Computed properties of Cs2CoSeSF (Cm)

This crystal was modelled from Cs2CoS2F (P-3m1; itself a constructed crystal) by replacing 50% of the S by Se in an ordered pattern.

Method
We optimised the atoms and lattice with plane-wave HSE06 in our DFT code, keeping the symmetry. For comparison we relaxed it with r2SCAN (our DFT code) and the machine-learned potential PET-OMat-S+D3(BJ).

Computing times, on virtual CPUs of a shared AMD EPYC server
Method | k-points | One run
HSE06 (our DFT code) | 9×9×3 | 2.1 min on 4 CPUs
HSE06 (VASP) | 5×5×2 | not given
r2SCAN (our DFT code) | 9×9×3 | 2.1 min on 1 CPU
r2SCAN+rVV10 (our DFT code) | 9×9×3 | 63 s on 1 CPU
SCAN0 (VASP) | 5×5×2 | not given
PET-OMat-S+D3(BJ) | n/a | under 1 s on 1 CPU
PBEsol+DMFT (w2dynamics) | 10×10×4 | not given
One run is the wall time to compute the 6-atom cell from scratch, at fixed geometry with those k-points, plus any analysis of its bands, orbitals and charges, which differs between methods. Semilocal runs correct the energies, forces and stresses of HSE06 (VASP) for a coarse k-mesh, and a single run's time leaves them out. DMFT's k-points and times are for primitive cells, which can have fewer atoms, and one run covers its bands and all the iterations of its loop.

To within 0.02 Å, the relaxed crystal has the higher symmetry P3m1. In a test of crystals so near a higher symmetry, about one in twenty had stopped over 1 meV per atom short of its minimum. The properties listed below are for a state with no moment on Co. The formation energy's elemental references include the S8 molecule.

Structure
data_Cs2CoSeSF
_symmetry_space_group_name_H-M 'Cm'
_symmetry_Int_Tables_number 8
_cell_length_a 6.476
_cell_length_b 3.742
_cell_length_c 11.519
_cell_angle_alpha 90
_cell_angle_beta 90.05
_cell_angle_gamma 90
loop_
_atom_site_label
_atom_site_fract_x
_atom_site_fract_y
_atom_site_fract_z
F1 0.0001 0 0.4981
S1 0.6666 0 0.1008
Se1 0.3332 0 0.9063
Co1 0.9998 0 0.0081
Cs1 0.667 0 0.6633
Cs2 0.3334 0 0.3234

Properties
Property | HSE06 | r2SCAN | PET-OMat-S+D3(BJ)
Band gap (eV) | 1.99 | 1.22 | n/a
Formation energy (eV/atom) | −1.274 | −1.353 | n/a
Volume per atom (Å³) | 23.26 | 23.26 | 22.97
Bulk modulus (GPa) | n/a | n/a | 48

SCAN0 typically makes a semiconductor's gap 0.7 eV too wide. The hybrid SCAN0 in the program VASP disagrees on the band gap, giving 2.92 eV. Local-orbital LDA in the program CP2K disagrees on the band gap, giving 0.65 eV. Dynamical mean-field theory (PBEsol+DMFT in w2dynamics; U = 8.1 eV and J = 0.88 eV on Co d; a static U of 12 eV on F p and 3 eV on S p and 3 eV on Se p) describes the paramagnet at 600 K. Such results depend on U and J, and a gap is typically 0.6 eV off. The paramagnet is an insulator, whose states are 76% Co d just below the gap and 45% just above. It has a gap of about 0.6 eV and no large unscreened d moment.

Stability
At 0 K, PBEsol in our DFT code finds no imaginary vibration at the zone centre.